Relaxed structures from a DFT study of these cases:
- an O vacancy near the interface of amorphous SiO2 on amorphous InGaZnO4
- an O vacancy with added S near the interface of amorphous SiO2 on amorphous InGaZnO4

They can include metastable forms and reference structures, such as a clean host or a free molecule. Learned potentials proposed many of the starting structures, and made any amorphous part.

A periodic cell (Ga20In20O149SSi35Zn20, charge +3, net moment 1 μB), relaxed in r2SCAN:
245
Lattice="11 0 0 0 11 0 0 0 26.3236" pbc="T T T"
Si 9.295 10.108 0.117
O 7.602 9.991 0.177
O 4.654 10.268 0.243
O 6.708 1.916 0.454
O 1.542 7.475 0.53
O 9.734 0.561 0.561
O 4.629 3.776 0.617
Zn 0.458 5.791 0.558
Ga 6.261 0.176 0.713
Zn 8.805 2.163 0.676
O 2.126 2.524 0.732
O 1.963 10.404 0.799
In 5.417 5.815 0.91
O 9.55 5.989 1.032
O 6.669 7.474 1.181
O 9.99 9.039 1.157
Ga 0.889 8.787 1.843
Zn 3.001 3.914 1.936
In 8.661 7.567 1.93
In 1.796 1.038 2.154
O 1.073 4.78 2.212
O 9.046 3.239 2.256
Zn 4.524 9.489 2.486
O 6.044 10.877 2.491
O 4.308 5.491 2.679
O 2.655 8.525 2.809
Ga 10.688 3.693 2.896
O 10.931 7.545 3.098
O 3.445 0.004 3.231
O 6.016 2.952 3.188
O 0.674 10.307 3.157
O 0.475 2.11 3.403
O 3.156 2.61 3.411
Zn 7.85 2.572 3.566
Zn 3.644 7.076 3.666
O 8.19 8.63 3.686
Ga 5.563 4.622 3.777
In 4.969 1.299 3.89
O 7.033 5.744 3.924
Zn 0.823 5.992 3.857
Zn 7.346 10.337 3.853
O 5.106 8.352 4.129
Ga 2.228 9.909 4.12
O 8.507 0.857 4.307
O 10.352 4.645 4.517
In 10.64 0.649 4.654
Zn 6.819 7.529 4.774
In 9.994 8.268 4.818
O 2.42 6.253 4.94
Ga 2.515 2.29 5.105
O 6.022 10.902 5.192
O 1.782 0.612 5.37
In 8.404 5.093 5.407
O 4.793 4.714 5.455
O 7.351 3.253 5.569
O 2.704 9.08 5.682
Zn 4.895 9.378 5.832
O 10.673 9.905 5.83
O 4.252 2.016 5.852
O 8.604 7.112 5.934
O 1.86 3.642 6.22
Ga 3.138 5.021 6.22
O 0.232 7.102 6.173
O 10.177 1.927 6.311
Zn 10.872 3.752 6.3
In 8.024 1.361 6.393
Ga 1.962 7.589 6.508
Ga 5.646 3.561 6.679
O 6.133 8.012 6.738
In 1.921 10.56 7.219
O 9.466 4.884 7.312
O 8.116 10.495 7.34
O 3.168 6.446 7.42
Ga 4.474 1.057 7.52
O 6.146 1.857 7.509
O 4.272 10.228 7.473
O 6.58 4.986 7.598
Ga 10.043 6.729 7.56
Zn 9.976 9.919 7.655
Ga 7.474 8.796 7.755
O 4.029 3.967 7.915
Zn 5.32 6.589 7.855
O 2.743 1.321 8.171
O 1.695 8.669 8.201
Zn 10.415 1.75 8.354
O 8.518 2.308 8.39
O 9.188 8.201 8.362
O 0.292 0.036 8.497
Ga 2.452 3.094 8.492
Ga 7.984 4.132 8.54
O 0.617 3.312 8.744
O 0.424 6.22 8.83
Ga 6.781 1.484 9.265
O 4.434 7.664 9.34
In 2.344 6.998 9.438
O 6.788 9.086 9.466
O 5.011 0.796 9.62
In 4.743 9.706 9.589
Ga 10.847 4.71 9.684
O 6.639 3.313 9.842
Zn 4.907 4.215 9.891
O 9.009 4.812 9.954
Zn 0.998 9.657 9.977
O 3.17 3.139 10.297
O 6.448 6.019 10.502
O 7.726 0.665 10.605
In 8.394 9.614 10.663
O 2.888 10.156 10.688
O 3.653 5.696 10.793
O 10.366 10.222 10.887
In 3.211 1.174 10.953
Ga 5.033 6.991 11.015
O 1.476 7.994 11.15
Ga 8.063 5.76 11.29
O 9.887 2.403 11.422
O 0.572 4.959 11.374
In 7.856 2.608 11.509
Zn 2.433 4.359 11.615
O 9.084 7.214 11.704
Ga 10.676 0.787 11.832
O 1.358 1.5 11.994
O 4.803 8.589 11.954
O 6.013 2.455 12.439
In 0.189 6.888 12.403
Zn 10.493 3.826 12.63
O 8.02 4.441 12.611
O 7.578 9.472 12.584
In 2.738 8.911 12.731
O 3.739 1.234 13.03
O 9.988 0.024 13.443
S 5.045 5.697 13.427
Zn 8.567 8.033 13.441
Ga 5.778 9.273 13.438
O 2.435 4.151 13.549
O 2.195 6.828 13.496
Zn 7.993 0.126 13.597
Si 5.245 1.54 13.551
O 6.024 0.109 13.673
O 10.333 5.476 13.74
O 10.439 8.362 13.77
O 1.416 10.134 13.793
In 1.946 1.957 13.989
O 8.309 1.977 14.108
O 10.919 2.699 14.189
In 6.895 3.629 14.248
Si 2.947 5.566 14.176
Si 10.888 9.859 14.211
O 6.801 8.095 14.534
O 4.12 9.231 14.455
O 6.058 5.574 14.826
O 5.346 2.451 14.874
Si 9.582 2.439 15.037
Si 9.732 5.386 15.22
O 8.947 3.942 15.449
O 8.511 6.462 15.399
Si 6.942 6.85 15.528
O 3.192 5.625 15.745
O 10.395 10.011 15.756
O 2.227 1.984 15.945
Si 4.094 9.659 16.054
O 9.829 1.52 16.316
O 10.923 5.541 16.257
O 5.42 10.547 16.302
O 2.782 10.47 16.506
O 7.935 10.776 16.546
Si 9.54 10.968 16.742
O 6.47 6.963 17.03
O 4.248 8.346 16.973
Si 2.5 0.96 17.138
O 4.411 3.748 17.151
Si 3.434 5.016 17.243
Si 6.525 0.173 17.289
O 6.318 1.779 17.43
O 1.942 4.737 17.809
Si 0.464 5.412 17.772
Si 5.141 7.388 17.91
O 3.797 1.374 18.034
Si 4.962 2.489 18.011
O 1.252 0.935 18.154
O 4.226 6.089 18.165
O 0.531 6.932 18.318
O 9.969 10.692 18.257
O 10.418 4.511 18.599
O 6.453 10.532 18.77
Si 10.971 0.678 19.084
O 5.742 8.058 19.251
O 10.079 2.002 19.351
O 5.339 3.033 19.489
O 2.564 8.073 19.617
Si 1.112 7.362 19.757
Si 10.277 3.509 19.863
Si 5.836 9.566 19.905
O 4.302 9.905 20.308
O 3.106 4.033 20.442
O 0.429 0.026 20.471
O 0.134 8.401 20.512
O 1.288 6.016 20.622
O 0.625 3.502 20.74
Si 4.676 3.818 20.724
O 9.031 4.013 20.781
O 5.306 5.302 20.92
Si 3.313 8.767 20.887
Si 1.752 4.564 21.126
O 6.663 9.689 21.279
Si 0.626 9.704 21.361
O 4.074 7.602 21.731
O 2.178 9.482 21.784
O 4.871 2.976 22.086
Si 5.039 6.365 22.108
Si 8.759 3.908 22.366
O 6.494 6.942 22.473
O 7.454 3.021 22.651
O 1.927 4.69 22.721
O 10.793 9.861 22.711
Si 6.689 10.324 22.79
O 6.004 0.788 22.854
O 8.921 8.022 22.891
Si 6.021 2.378 23.043
O 10.102 3.346 23.065
O 8.54 5.374 23.105
O 8.268 10.575 23.1
Si 7.873 6.865 23.263
O 4.389 5.543 23.376
Si 9.413 9.491 23.413
Si 2.933 5.031 23.918
O 6.011 9.37 23.891
O 5.668 2.786 24.577
Si 10.56 3.387 24.616
O 0.733 2.303 24.834
O 2.973 3.668 24.813
O 2.368 6.306 24.765
O 7.604 6.932 24.877
O 9.697 9.506 25
O 2.821 9.065 25.095
O 2.989 0.895 25.182
O 10.9 4.892 25.186
Si 2.24 2.348 25.436
O 9.145 3.14 25.414
In 8.707 5.248 25.645
Si 2.75 7.553 25.722
In 6.212 8.426 25.652
Si 3.087 10.443 25.935
Si 5.909 3.206 26.111
O 4.308 7.293 26.218
O 6.849 4.547 26.273

A periodic cell (Ga20In20O149SSi35Zn20, charge +3, net moment 1 μB), relaxed in r2SCAN:
245
Lattice="11 0 0 0 11 0 0 0 26.3236" pbc="T T T"
O 6.913 4.54 0.1
Si 9.338 10.099 0.104
O 4.717 10.288 0.123
O 7.645 9.991 0.205
O 9.811 0.564 0.44
O 6.723 1.898 0.418
Zn 8.855 2.147 0.537
Zn 0.482 5.798 0.549
O 1.58 7.475 0.53
O 4.634 3.777 0.551
Ga 6.27 0.162 0.717
O 2.125 2.518 0.713
O 2.055 10.412 0.82
In 5.425 5.821 0.942
O 9.592 6.02 1.038
O 6.698 7.471 1.159
O 10.03 9.058 1.173
Zn 3.012 3.901 1.922
In 8.683 7.59 1.916
Ga 0.922 8.779 1.864
O 9.104 3.209 2.14
In 1.844 1.028 2.176
O 1.084 4.763 2.195
O 6.013 10.847 2.494
Zn 4.549 9.454 2.637
O 4.286 5.459 2.676
O 2.67 8.51 2.845
Ga 10.707 3.654 2.858
O 10.95 7.54 3.103
O 6.008 2.914 3.177
O 0.695 10.316 3.154
O 3.453 10.989 3.343
Zn 7.855 2.504 3.376
O 3.175 2.605 3.425
O 0.53 2.114 3.454
Zn 3.651 7.048 3.727
O 8.163 8.595 3.683
Ga 5.524 4.573 3.787
Zn 0.818 5.964 3.832
Zn 7.37 10.33 3.818
O 6.983 5.698 3.916
In 4.988 1.281 3.968
O 8.539 0.864 4.195
O 5.101 8.312 4.224
Ga 2.204 9.879 4.162
O 10.338 4.591 4.49
In 10.608 0.644 4.661
Zn 6.807 7.49 4.816
In 9.954 8.22 4.806
O 2.387 6.216 4.952
Ga 2.468 2.274 5.097
In 8.377 4.997 5.335
O 6.144 10.988 5.264
O 1.713 0.62 5.437
O 4.734 4.67 5.462
O 7.265 3.208 5.6
O 2.605 9.062 5.736
O 10.577 9.879 5.804
O 4.186 1.986 5.907
O 8.573 7.005 5.887
Zn 4.975 9.424 5.906
O 0.163 7.063 6.172
In 7.83 1.247 6.284
O 10.022 1.904 6.318
O 1.812 3.598 6.293
Zn 10.806 3.687 6.271
Ga 3.102 5.02 6.261
Ga 1.878 7.561 6.516
Ga 5.609 3.536 6.678
O 6.169 8.056 6.869
O 9.402 4.824 7.304
In 1.905 10.541 7.256
O 2.96 6.394 7.481
Ga 9.936 6.688 7.515
O 4.178 10.268 7.526
O 8.146 10.567 7.471
Ga 4.401 1.096 7.612
O 6.076 1.879 7.608
O 6.537 4.906 7.65
Zn 9.983 9.843 7.649
O 3.936 3.922 7.919
Ga 7.445 8.912 7.872
Zn 5.631 6.649 8.124
O 2.661 1.325 8.316
Zn 10.268 1.679 8.3
O 1.557 8.677 8.25
Ga 2.286 3.12 8.414
O 9.11 8.154 8.354
O 0.241 0.026 8.509
O 8.409 2.277 8.536
Ga 7.978 4.083 8.498
O 0.463 3.269 8.76
O 0.28 6.248 8.882
Ga 6.725 1.559 9.388
In 2.26 7.009 9.424
O 4.309 7.739 9.377
O 6.727 9.299 9.554
In 4.636 9.757 9.613
O 4.932 0.846 9.704
Ga 10.794 4.701 9.697
Zn 4.686 4.126 9.784
O 6.465 3.379 10.021
O 8.934 4.789 9.98
O 6.492 6.477 9.997
Zn 0.866 9.681 9.995
O 2.95 3.215 10.315
O 3.6 5.688 10.737
O 2.77 10.175 10.747
In 2.96 1.221 10.796
Ga 8.034 6.132 10.84
In 8.24 9.814 10.83
O 7.553 0.835 10.898
O 10.229 10.355 10.909
Ga 4.988 6.962 10.996
O 1.449 8.01 11.206
O 0.559 4.978 11.371
O 9.087 7.362 11.607
O 9.597 2.566 11.724
In 7.587 2.823 11.747
Zn 2.462 4.464 11.763
Ga 10.424 0.914 11.873
O 1.135 1.581 11.978
O 4.729 8.508 12.052
O 7.259 5.074 12.347
In 0.101 6.898 12.332
Zn 10.815 3.73 12.712
In 2.694 8.983 12.716
S 5.755 5.459 12.767
O 7.547 9.45 12.776
O 3.601 1.201 12.858
O 5.967 2.62 12.978
O 9.818 0.054 13.502
Zn 8.543 7.939 13.458
Ga 5.792 9.114 13.5
O 5.909 0.05 13.58
Si 5.032 1.42 13.588
O 2.049 4.226 13.691
O 10.164 5.419 13.656
O 10.402 8.402 13.71
Zn 7.851 0.242 13.761
O 1.849 6.876 13.751
O 1.324 10.266 13.794
In 1.803 1.567 14.015
O 10.852 2.518 14.235
Si 10.782 9.892 14.194
O 6.865 7.635 14.451
O 4.128 9.173 14.502
O 8.139 2.096 14.577
Si 2.048 5.549 14.626
O 4.771 1.958 15.073
Si 9.609 2.466 15.247
Si 9.932 5.384 15.237
In 6.378 3.178 15.277
O 6.692 5.128 15.415
O 3.296 5.608 15.655
Si 7.248 6.595 15.679
O 8.92 6.56 15.698
O 9.37 3.986 15.802
O 10.417 9.971 15.775
O 0.554 5.47 15.887
O 2.036 1.885 15.975
Si 4.154 9.611 16.09
O 5.51 10.472 16.305
O 9.917 1.467 16.457
O 2.854 10.444 16.523
O 7.989 10.753 16.566
Si 9.598 10.916 16.796
O 4.651 3.738 17.026
O 4.328 8.327 17.034
Si 3.7 5.055 17.142
O 6.74 7.206 17.069
Si 2.492 0.912 17.155
Si 6.582 0.139 17.285
O 6.36 1.797 17.314
Si 0.783 5.349 17.632
O 2.251 4.704 17.79
Si 5.37 7.445 17.898
O 3.806 1.418 17.994
Si 4.997 2.473 18.01
O 4.547 6.057 18.064
O 0.71 6.885 18.114
O 1.341 0.784 18.27
O 10.003 10.612 18.311
O 10.665 4.45 18.351
O 6.463 10.649 18.806
Si 10.991 0.627 19.126
O 10.152 2.006 19.261
O 5.865 8.12 19.28
O 5.39 3.026 19.455
O 2.647 8.062 19.495
Si 1.194 7.356 19.605
Si 10.408 3.526 19.706
Si 5.896 9.623 19.936
O 0.193 8.392 20.332
O 4.344 9.911 20.289
O 3.205 4.061 20.457
O 1.338 6.001 20.461
O 0.336 0.021 20.563
O 0.743 3.498 20.596
O 9.181 4.088 20.612
Si 4.767 3.814 20.731
Si 3.355 8.742 20.801
O 5.422 5.285 20.898
Si 1.815 4.586 21.071
Si 0.636 9.631 21.317
O 6.725 9.786 21.29
O 4.08 7.554 21.631
O 2.201 9.437 21.678
O 4.973 2.937 22.057
Si 5.063 6.351 22.071
Si 8.852 3.958 22.207
O 7.567 3.016 22.445
O 6.47 6.99 22.473
O 1.908 4.759 22.663
O 10.878 9.658 22.715
Si 6.811 10.366 22.824
O 8.542 5.398 22.913
O 8.899 8.013 22.857
O 6.137 0.828 22.958
Si 6.168 2.427 23.021
O 10.186 3.429 22.951
O 8.405 10.592 23.07
Si 7.87 6.844 23.223
O 4.377 5.516 23.302
Si 9.466 9.431 23.416
Si 2.924 5.039 23.884
O 6.152 9.371 23.888
O 5.862 2.959 24.523
Si 10.561 3.434 24.535
O 2.959 3.659 24.748
O 2.394 6.316 24.743
O 0.717 2.335 24.798
O 7.611 6.853 24.837
O 9.705 9.417 25.005
O 2.97 0.901 25.146
O 2.836 9.07 25.082
O 10.897 4.914 25.164
O 9.111 3.164 25.264
Si 2.222 2.351 25.412
In 8.725 5.245 25.693
Si 2.778 7.56 25.715
In 6.245 8.425 25.654
Si 3.13 10.455 25.911
Si 5.965 3.232 26.114
O 4.339 7.287 26.193

A periodic cell (Ga20In20O149SSi35Zn20, charge +4), relaxed in r2SCAN:
245
Lattice="11 0 0 0 11 0 0 0 26.3236" pbc="T T T"
Si 9.28 10.085 0.107
O 7.594 9.97 0.174
O 4.685 10.253 0.19
O 6.723 1.901 0.469
Zn 0.456 5.79 0.545
O 1.536 7.473 0.527
O 9.719 0.543 0.556
O 4.635 3.751 0.627
Ga 6.257 0.161 0.718
Zn 8.817 2.154 0.673
O 2.15 2.505 0.749
O 2.013 10.389 0.838
In 5.391 5.798 0.901
O 9.542 5.997 0.996
O 6.616 7.475 1.171
O 9.981 9.033 1.162
In 8.608 7.554 1.881
Ga 0.917 8.769 1.852
Zn 3.018 3.889 1.963
In 1.885 1.019 2.191
O 9.068 3.283 2.211
O 1.097 4.775 2.185
O 6.049 10.84 2.5
Zn 4.594 9.427 2.579
O 4.306 5.462 2.69
O 2.714 8.486 2.823
Ga 10.726 3.677 2.867
O 10.978 7.529 3.087
O 6.002 2.927 3.177
O 0.708 10.255 3.199
O 0.473 2.072 3.338
O 3.499 10.963 3.325
O 3.152 2.56 3.446
Zn 7.852 2.612 3.504
O 8.168 8.592 3.641
Zn 3.685 7.041 3.724
Ga 5.573 4.601 3.779
Zn 0.868 5.978 3.831
Zn 7.456 10.351 3.775
O 7.039 5.72 3.921
In 5.031 1.264 3.966
Ga 2.266 9.844 4.135
O 8.559 0.919 4.165
O 5.137 8.31 4.212
O 10.402 4.627 4.49
In 10.651 0.646 4.62
Zn 6.862 7.508 4.817
In 9.991 8.259 4.765
O 2.425 6.217 4.974
Ga 2.54 2.22 5.159
O 6.255 10.961 5.237
O 1.711 0.581 5.441
In 8.44 5.042 5.375
O 7.378 3.226 5.53
O 4.802 4.638 5.458
O 2.652 9.073 5.727
O 10.091 10.011 5.776
O 4.236 1.889 5.905
O 8.638 7.05 5.873
Zn 5.058 9.43 5.871
O 0.231 7.218 6.183
In 7.963 1.245 6.259
O 10.14 1.939 6.267
O 1.886 3.597 6.253
Zn 10.904 3.749 6.263
Ga 3.167 4.981 6.251
Ga 1.986 7.557 6.529
Ga 5.705 3.561 6.707
O 6.234 8.037 6.815
O 9.516 4.868 7.287
In 2.082 10.547 7.286
O 3.185 6.423 7.436
O 6.213 1.884 7.485
Ga 10.034 6.734 7.525
O 4.311 10.215 7.503
Ga 4.571 1.046 7.648
O 6.633 4.981 7.603
Zn 9.934 9.976 7.689
O 7.938 10.701 7.788
O 4.076 3.958 7.92
Zn 5.374 6.582 7.882
Ga 7.462 8.851 7.919
O 2.826 1.308 8.332
Zn 10.494 1.762 8.258
O 9.203 8.239 8.322
O 1.732 8.666 8.256
O 0.34 0.038 8.424
O 8.627 2.281 8.374
Ga 2.513 3.107 8.528
Ga 8.02 4.075 8.535
O 0.676 3.303 8.779
O 0.427 6.231 8.803
Ga 7.069 1.226 9.126
O 4.466 7.63 9.347
In 2.359 6.969 9.456
O 5.191 0.717 9.593
Ga 10.856 4.719 9.658
O 6.82 8.919 9.653
In 4.793 9.66 9.662
O 6.74 3.174 9.781
O 9.017 4.866 9.91
Zn 5.042 4.136 9.95
Zn 1.024 9.614 9.95
O 3.275 3.16 10.332
O 6.349 5.835 10.547
O 7.819 0.554 10.698
O 2.917 10.145 10.691
O 3.566 5.741 10.847
In 8.465 9.447 10.808
O 10.406 10.21 10.812
In 3.219 1.167 10.896
Ga 5.006 6.946 11.035
O 1.461 8.004 11.157
Ga 8.034 5.723 11.266
O 9.864 2.411 11.383
O 0.55 4.957 11.368
In 7.819 2.541 11.486
Zn 2.42 4.343 11.622
O 9.002 7.225 11.707
Ga 10.664 0.794 11.756
O 1.347 1.51 11.922
O 4.807 8.56 11.964
O 5.972 2.478 12.424
In 0.193 6.877 12.402
Zn 10.423 3.835 12.602
O 8.044 4.397 12.584
In 2.728 8.914 12.736
O 7.595 9.408 12.709
O 3.707 1.227 12.993
O 9.972 0.02 13.357
S 5.01 5.676 13.439
Si 5.209 1.527 13.519
O 2.166 6.827 13.509
Ga 5.759 9.249 13.466
O 5.997 0.104 13.606
Zn 7.976 0.116 13.597
O 2.395 4.14 13.558
Zn 8.553 7.943 13.563
O 10.308 5.485 13.729
O 10.436 8.369 13.729
O 1.399 10.168 13.77
In 1.904 1.927 13.941
O 8.282 1.96 14.107
O 10.886 2.7 14.156
In 6.879 3.616 14.222
Si 2.907 5.554 14.184
Si 10.866 9.877 14.161
O 4.084 9.238 14.449
O 6.705 8.08 14.62
O 5.324 2.434 14.846
O 6.028 5.532 14.835
Si 9.56 2.44 15.021
Si 9.707 5.384 15.209
O 8.477 6.474 15.336
O 8.917 3.943 15.427
Si 6.889 6.809 15.559
O 10.344 10.029 15.696
O 3.157 5.621 15.752
O 2.215 1.912 15.902
Si 4.082 9.638 16.056
O 9.817 1.53 16.302
O 10.88 5.546 16.259
O 5.386 10.568 16.267
O 2.76 10.411 16.547
O 7.905 10.794 16.509
Si 9.511 10.976 16.711
O 4.306 8.316 16.944
Si 2.478 0.92 17.13
O 4.375 3.739 17.148
O 6.469 6.847 17.08
Si 3.394 5.006 17.247
Si 6.496 0.175 17.262
O 6.285 1.78 17.416
O 1.9 4.709 17.799
Si 0.43 5.401 17.774
Si 5.137 7.344 17.925
O 3.769 1.361 18.017
Si 4.93 2.483 18.008
O 1.22 0.937 18.135
O 4.174 6.08 18.178
O 9.944 10.686 18.222
O 0.518 6.918 18.321
O 10.378 4.504 18.596
O 6.431 10.509 18.732
Si 10.936 0.67 19.065
O 10.047 1.992 19.341
O 5.735 8.037 19.254
O 5.31 3.013 19.488
O 2.553 8.067 19.611
Si 1.106 7.346 19.759
Si 10.244 3.5 19.86
Si 5.827 9.555 19.884
O 4.296 9.898 20.293
O 0.398 0.009 20.446
O 3.079 3.993 20.447
O 0.124 8.383 20.514
O 1.291 6.002 20.625
O 0.593 3.493 20.734
Si 4.652 3.801 20.725
O 9.005 4.004 20.788
O 5.265 5.294 20.906
Si 3.303 8.767 20.878
Si 1.73 4.542 21.128
Si 0.613 9.695 21.347
O 6.666 9.693 21.251
O 4.062 7.607 21.73
O 2.167 9.493 21.767
O 4.866 2.974 22.095
Si 5.017 6.358 22.097
Si 8.747 3.897 22.373
O 6.483 6.916 22.454
O 7.448 3.008 22.672
O 1.905 4.658 22.725
O 10.78 9.855 22.699
O 5.994 0.776 22.844
Si 6.682 10.316 22.766
O 8.907 8.007 22.887
Si 6.011 2.365 23.048
O 10.096 3.333 23.063
O 8.528 5.36 23.131
O 8.259 10.563 23.096
Si 7.851 6.858 23.261
O 4.364 5.543 23.37
Si 9.404 9.476 23.402
Si 2.914 5.023 23.914
O 6.009 9.343 23.853
O 5.663 2.755 24.59
Si 10.569 3.373 24.608
O 0.741 2.299 24.849
O 2.969 3.672 24.829
O 2.331 6.3 24.753
O 7.574 6.934 24.875
O 9.691 9.495 24.991
O 2.807 9.062 25.095
O 2.986 0.886 25.19
O 10.888 4.886 25.177
O 9.158 3.13 25.42
Si 2.25 2.343 25.452
In 8.689 5.242 25.612
In 6.161 8.427 25.637
Si 2.733 7.545 25.706
Si 3.103 10.433 25.936
Si 5.916 3.185 26.118
O 4.289 7.266 26.188
O 6.848 4.532 26.276

A periodic cell (Ga20In20O149SSi35Zn20, charge +4), relaxed in r2SCAN:
245
Lattice="11 0 0 0 11 0 0 0 26.3236" pbc="T T T"
O 6.914 4.52 0.086
Si 9.319 10.072 0.083
O 4.657 10.267 0.146
O 7.627 9.996 0.209
O 9.844 0.527 0.391
O 6.701 1.891 0.422
Zn 8.858 2.08 0.363
Zn 0.502 5.784 0.389
O 4.62 3.789 0.526
O 1.571 7.47 0.543
O 2.045 2.485 0.603
Ga 6.227 0.147 0.672
O 2.01 10.357 0.778
In 5.446 5.805 0.947
O 9.625 6.007 0.958
O 6.703 7.458 1.147
O 10.019 9.055 1.165
Zn 2.988 3.875 1.77
In 8.703 7.555 1.848
Ga 0.88 8.801 1.82
O 9.124 3.225 1.913
In 1.794 1.018 2.063
O 1.075 4.756 2.068
O 5.961 10.851 2.458
Zn 4.473 9.47 2.558
Ga 10.668 3.677 2.72
O 4.252 5.455 2.654
O 2.601 8.522 2.867
Zn 7.786 2.581 3.043
O 5.955 2.957 3.135
O 10.883 7.597 3.13
O 0.62 10.352 3.09
O 3.129 2.534 3.2
O 3.413 10.962 3.329
O 0.518 2.166 3.385
Zn 0.736 5.959 3.613
Zn 3.603 7.032 3.606
O 8.109 8.629 3.558
Zn 7.423 10.412 3.696
Ga 5.467 4.581 3.804
O 6.954 5.68 3.771
In 4.945 1.298 3.861
O 8.457 1.037 4.011
Ga 2.119 9.936 4.139
O 5.041 8.307 4.206
O 10.214 4.67 4.315
In 10.49 0.684 4.509
Zn 6.777 7.486 4.526
Ga 2.275 2.276 4.832
O 2.292 6.151 4.822
In 9.829 8.274 4.806
O 6.228 0.066 5.205
O 1.564 0.61 5.322
In 8.298 5.038 5.281
O 4.702 4.798 5.487
O 7.13 3.337 5.629
O 4.022 2.031 5.662
O 2.076 9.09 5.743
O 9.855 10.084 5.735
O 8.393 7.057 5.84
Zn 5.204 9.458 5.802
O 1.635 3.646 5.903
O 9.971 1.98 6.148
Zn 10.717 3.765 6.074
Ga 1.807 7.374 6.138
In 7.792 1.371 6.158
Ga 2.98 4.872 6.218
O 0.014 7.245 6.279
Ga 5.546 3.628 6.748
O 5.915 8.098 7.115
O 4.066 10.268 7.148
Ga 4.296 1.08 7.238
O 9.341 4.862 7.247
In 1.672 10.62 7.196
O 2.909 6.481 7.357
O 5.91 1.89 7.5
Ga 9.768 6.712 7.534
Zn 9.588 10.051 7.651
O 3.732 3.973 7.762
O 6.412 4.981 7.753
Zn 5.1 6.461 7.774
O 7.608 10.623 7.883
Zn 10.319 1.832 8.145
Ga 7.229 8.791 8.134
O 2.692 1.245 8.192
O 8.396 2.222 8.235
O 0.021 0.055 8.381
O 8.993 8.23 8.368
Ga 7.868 4.028 8.525
Ga 2.453 2.985 8.666
O 2.039 9.111 8.709
O 0.615 3.283 8.801
O 0.212 6.29 8.862
Ga 6.836 1.107 9.06
In 4.123 9.632 9.187
In 2.098 7.085 9.305
O 4.259 7.479 9.461
O 5.037 0.456 9.614
Ga 10.799 4.689 9.673
O 6.674 3.096 9.802
O 8.963 4.768 9.905
O 6.682 8.749 9.997
Zn 1.057 9.685 10.281
O 3.27 3.017 10.381
O 7.745 0.525 10.614
Zn 5.139 3.907 10.573
O 6.434 5.795 10.659
Ga 5.633 7.386 10.685
In 8.436 9.582 10.959
O 10.446 10.278 11.035
O 3.107 10.041 11.147
In 3.644 1.074 11.178
O 1.51 7.873 11.212
Ga 8.121 5.671 11.322
O 0.494 4.894 11.406
In 7.751 2.436 11.476
O 9.816 2.372 11.509
O 3.958 5.166 11.613
Zn 2.098 3.804 11.747
O 8.98 7.243 11.779
Ga 10.795 0.893 11.904
O 1.488 1.668 12.045
O 5.667 2.269 12.07
In 0.174 6.857 12.442
O 4.71 7.427 12.407
O 8.04 4.287 12.581
Zn 10.244 3.856 12.706
S 4.665 5.835 12.848
In 2.797 8.798 12.903
O 7.603 9.595 12.913
O 3.745 1.176 13.336
O 10.134 0.14 13.543
Si 5.256 1.722 13.569
Zn 8.599 8.02 13.617
O 2.381 4.136 13.683
O 2.032 6.873 13.708
O 10.473 8.442 13.709
Zn 8.184 0.311 13.76
O 10.197 5.554 13.779
O 6.192 0.417 13.894
O 1.51 10.132 13.884
In 1.938 1.936 14.159
O 10.959 2.779 14.239
Si 2.856 5.581 14.225
Ga 6.095 9.59 14.215
O 8.357 2.143 14.337
Si 10.965 9.887 14.256
In 7.121 3.927 14.51
O 4.268 9.192 14.547
O 5.393 2.905 14.613
O 7.092 8.175 14.893
Si 9.698 2.538 15.203
O 6.49 5.655 15.254
Si 9.939 5.494 15.37
O 9.163 4.053 15.679
O 3.433 5.653 15.705
O 8.9 6.656 15.807
O 10.469 9.987 15.802
Si 7.274 6.881 15.887
O 2.171 1.916 16.119
O 0.331 5.538 16.14
Si 4.161 9.575 16.185
O 5.586 10.404 16.253
O 9.98 1.513 16.389
O 8.036 10.799 16.547
O 2.889 10.426 16.606
Si 9.645 10.965 16.793
O 4.504 3.667 17.096
O 4.373 8.301 17.113
Si 3.664 5.027 17.204
Si 6.626 0.13 17.31
Si 2.552 0.897 17.283
O 6.35 1.724 17.378
O 6.79 7.231 17.36
Si 0.705 5.457 17.724
O 2.185 4.816 17.823
Si 5.034 2.466 18.031
O 3.891 1.328 18.097
O 4.533 6.008 18.149
Si 5.338 7.395 18.067
O 0.671 6.983 18.256
O 10.013 10.678 18.315
O 1.369 0.772 18.354
O 10.602 4.534 18.452
O 6.486 10.477 18.766
Si 10.99 0.668 19.175
O 10.158 2.048 19.261
O 5.425 3.058 19.478
O 5.734 8.062 19.478
O 2.65 8.152 19.601
Si 10.367 3.568 19.741
Si 1.206 7.418 19.717
Si 5.889 9.605 20.003
O 3.164 4.021 20.432
O 4.368 9.984 20.404
O 0.205 8.436 20.471
O 0.284 0.073 20.626
O 9.09 4.096 20.597
O 1.39 6.054 20.55
O 0.688 3.55 20.65
Si 4.733 3.832 20.719
O 5.324 5.329 20.925
Si 3.354 8.828 20.91
Si 1.811 4.597 21.083
O 6.772 9.799 21.319
Si 0.635 9.707 21.403
O 4.032 7.623 21.768
O 2.205 9.562 21.767
O 4.92 2.97 22.066
Si 5.02 6.392 22.111
Si 8.791 3.959 22.182
O 7.512 3.024 22.443
O 6.452 7.007 22.476
O 1.933 4.742 22.681
O 8.884 8.025 22.824
O 10.864 9.732 22.797
Si 6.787 10.382 22.85
O 6.091 0.834 22.945
O 10.148 3.411 22.865
O 8.518 5.393 22.929
Si 6.115 2.432 23.002
Si 7.86 6.853 23.202
O 8.37 10.606 23.159
O 4.386 5.547 23.371
Si 9.437 9.43 23.429
Si 2.943 4.997 23.899
O 6.093 9.403 23.914
Si 10.542 3.403 24.43
O 5.832 2.938 24.521
O 0.692 2.294 24.672
O 2.98 3.583 24.706
O 2.386 6.215 24.845
O 7.613 6.859 24.825
O 9.652 9.321 25.02
O 2.923 0.831 25.086
O 9.081 3.142 25.15
O 10.877 4.874 25.077
O 2.824 9.007 25.054
Si 2.183 2.292 25.311
In 8.717 5.212 25.629
In 6.25 8.391 25.631
Si 2.779 7.518 25.733
Si 3.091 10.403 25.866
Si 5.949 3.227 26.094
O 4.336 7.282 26.232
